Relaxed structures from a DFT study of one Rh atom on free-standing monolayer h-BN with a four-atom hole (one B and its three neighbours)

They can include metastable forms and reference structures, such as a clean host or a free molecule. Learned potentials proposed many of the starting structures, and made any amorphous part.

A slab (B35N33Rh, net moment 3 μB), relaxed in r2SCAN+rVV10:
69
Lattice="14.9964 0 0 -7.4982 12.9873 0 0 0 14" pbc="T T F"
N 6.261 7.994 6.05
N 7.514 10.41 6.02
N 2.266 1.308 6.117
N 12.726 1.313 6.127
N 4.928 1.431 6.129
N 7.498 1.446 6.144
N 10.068 1.431 6.148
B -1.008 2.127 6.124
B 1.001 2.124 6.117
B 3.613 2.086 6.115
B 11.382 2.089 6.136
B 6.215 2.155 6.125
B 8.781 2.155 6.138
N -1.222 3.574 6.135
N 1.217 3.571 6.121
N 3.699 3.551 6.102
N 6.234 3.601 6.104
N 8.76 3.602 6.126
N 11.293 3.555 6.137
B -2.475 4.299 6.143
B -0.002 4.337 6.135
B 2.47 4.296 6.113
B 4.969 4.305 6.093
B 7.497 4.332 6.11
B 10.023 4.309 6.136
N 2.493 5.755 6.122
N 4.994 5.768 6.08
N 7.497 5.788 6.104
B 3.745 6.492 6.108
B 6.25 6.528 6.071
B 8.739 6.533 6.143
N 3.756 7.946 6.136
B 5.009 8.692 6.127
B -6.131 11.085 6.119
B -5.148 12.796 6.128
B 5.154 12.798 6.131
B 7.499 0.002 6.173
N -2.499 5.758 6.159
N -0.002 5.773 6.152
N 9.995 5.774 6.15
B -3.751 6.496 6.164
B -1.255 6.49 6.166
B 1.25 6.489 6.151
N -3.763 7.949 6.177
N -1.254 7.935 6.185
N 1.25 7.934 6.18
N 8.725 8.007 6.171
B -5.015 8.699 6.174
B -2.505 8.658 6.186
B -0.002 8.658 6.192
B 2.501 8.656 6.184
B 7.488 8.82 6.168
N -2.495 10.102 6.192
N 0 10.105 6.204
N 2.496 10.1 6.227
N 5.016 10.146 6.214
N -5.008 10.151 6.173
B -3.736 10.821 6.178
B -1.249 10.829 6.192
B 1.251 10.828 6.212
B 3.739 10.82 6.228
B 6.151 11.149 6.168
N -3.788 12.259 6.158
N -1.263 12.273 6.178
N 1.264 12.272 6.198
N 3.791 12.257 6.195
B -2.536 12.982 6.156
B 2.539 12.981 6.182
Rh 6.774 10.232 7.98

A slab (B35N33Rh, net moment 3 μB), relaxed in r2SCAN+rVV10:
69
Lattice="14.9964 0 0 -7.4982 12.9873 0 0 0 14" pbc="T T F"
B 2.397 0.042 0.026
B 4.951 0.017 0.023
B 7.492 0.003 0.021
N 12.673 1.341 0.02
N 7.512 1.446 0.019
N 10.061 1.427 0.02
N 2.441 1.491 0.019
N 4.975 1.46 0.018
B -1.063 2.123 0.02
B 11.35 2.104 0.019
B 1.132 2.157 0.018
B 3.719 2.189 0.016
B 6.246 2.165 0.016
B 8.784 2.151 0.018
N -1.214 3.569 0.02
N 1.228 3.604 0.016
N 3.74 3.625 0.012
N 6.252 3.609 0.012
N 8.77 3.594 0.016
N 11.293 3.56 0.02
B -2.473 4.302 0.02
B 0 4.347 0.018
B 2.486 4.33 0.013
B 4.997 4.334 0.011
B 7.51 4.322 0.013
B 10.027 4.303 0.018
N -2.501 5.759 0.021
N -0.013 5.784 0.018
N 2.485 5.778 0.013
N 4.992 5.775 0.01
N 7.498 5.767 0.012
N 10.002 5.758 0.019
B -1.266 6.505 0.021
B 1.237 6.505 0.016
B 3.739 6.499 0.012
B 6.243 6.491 0.011
B 8.745 6.495 0.016
B 11.241 6.496 0.022
N 1.23 7.948 0.018
N 3.736 7.945 0.013
N 6.228 7.934 0.012
N 8.721 7.947 0.018
N -3.78 7.951 0.024
N -1.278 7.952 0.023
B -2.534 8.68 0.025
B -0.025 8.672 0.021
B 2.483 8.662 0.016
B 4.991 8.668 0.013
B 7.461 8.67 0.016
B 9.958 8.69 0.024
N -5.07 10.146 0.029
N -2.547 10.128 0.028
N -0.028 10.117 0.023
N 2.482 10.105 0.018
N 4.991 10.121 0.015
N 7.427 10.126 0.02
B -1.287 10.841 0.025
B 1.231 10.831 0.021
B 3.733 10.812 0.018
B -3.811 10.858 0.03
B 6.196 10.927 0.019
B 8.66 10.889 0.027
N -3.824 12.304 0.028
N -1.278 12.284 0.024
N 1.26 12.273 0.021
N 3.8 12.254 0.019
Rh -7.122 12.769 0.025
B 5.128 12.846 0.02
B 2.536 12.977 0.02

A slab (B35N33Rh, net moment 3 μB), relaxed in r2SCAN+rVV10:
69
Lattice="14.9964 0 0 -7.4982 12.9873 0 0 0 14" pbc="T T F"
B 7.498 0 6.997
B 10.039 0.014 6.997
B 12.593 0.039 6.997
N 2.318 1.338 6.999
N 4.929 1.423 6.998
N 7.478 1.442 6.997
N 10.015 1.457 6.996
N 12.549 1.488 6.997
B 1.057 2.119 6.998
B 3.64 2.101 6.999
B 6.206 2.148 6.999
B -1.139 2.154 6.997
B 8.745 2.162 6.998
B 11.271 2.186 6.997
N -1.234 3.601 6.997
N 1.208 3.566 6.998
N 3.697 3.557 6.999
N 6.22 3.591 7
N 8.738 3.606 6.999
N 11.25 3.622 6.997
B -2.492 4.327 6.997
B -0.007 4.344 6.997
B 2.467 4.299 6.998
B 4.964 4.301 7
B 7.481 4.319 7
B 9.993 4.331 6.999
N -2.491 5.775 6.998
N 0.007 5.781 6.997
N 2.495 5.756 6.999
N 4.988 5.755 7.001
N 7.492 5.764 7.002
N 9.999 5.772 7.001
B -3.745 6.496 7
B -1.244 6.502 6.998
B 1.26 6.502 6.998
B 3.749 6.493 7
B 6.245 6.492 7.002
B 8.748 6.488 7.002
N -3.743 7.942 7.001
N -1.236 7.945 6.998
N 1.272 7.949 6.998
N 3.774 7.948 7
N 6.269 7.944 7.003
N 8.762 7.931 7.003
B -4.997 8.666 7.002
B -2.489 8.659 6.999
B 0.019 8.669 6.998
B 2.528 8.677 6.998
B 5.032 8.687 7.001
B 7.529 8.667 7.004
N -4.997 10.118 7.001
N -2.488 10.103 6.999
N 0.021 10.114 6.997
N 2.541 10.125 6.998
N 5.064 10.143 7
N 7.563 10.123 7.003
B -3.74 10.81 6.999
B -1.238 10.828 6.998
B 1.28 10.838 6.997
B -6.203 10.924 7.001
B 3.805 10.855 6.998
B 6.33 10.886 7
N -3.806 12.251 6.998
N -1.266 12.27 6.997
N 1.272 12.281 6.997
N 3.818 12.301 6.997
B -5.135 12.843 6.999
Rh 7.116 12.766 6.997
B -2.542 12.974 6.998
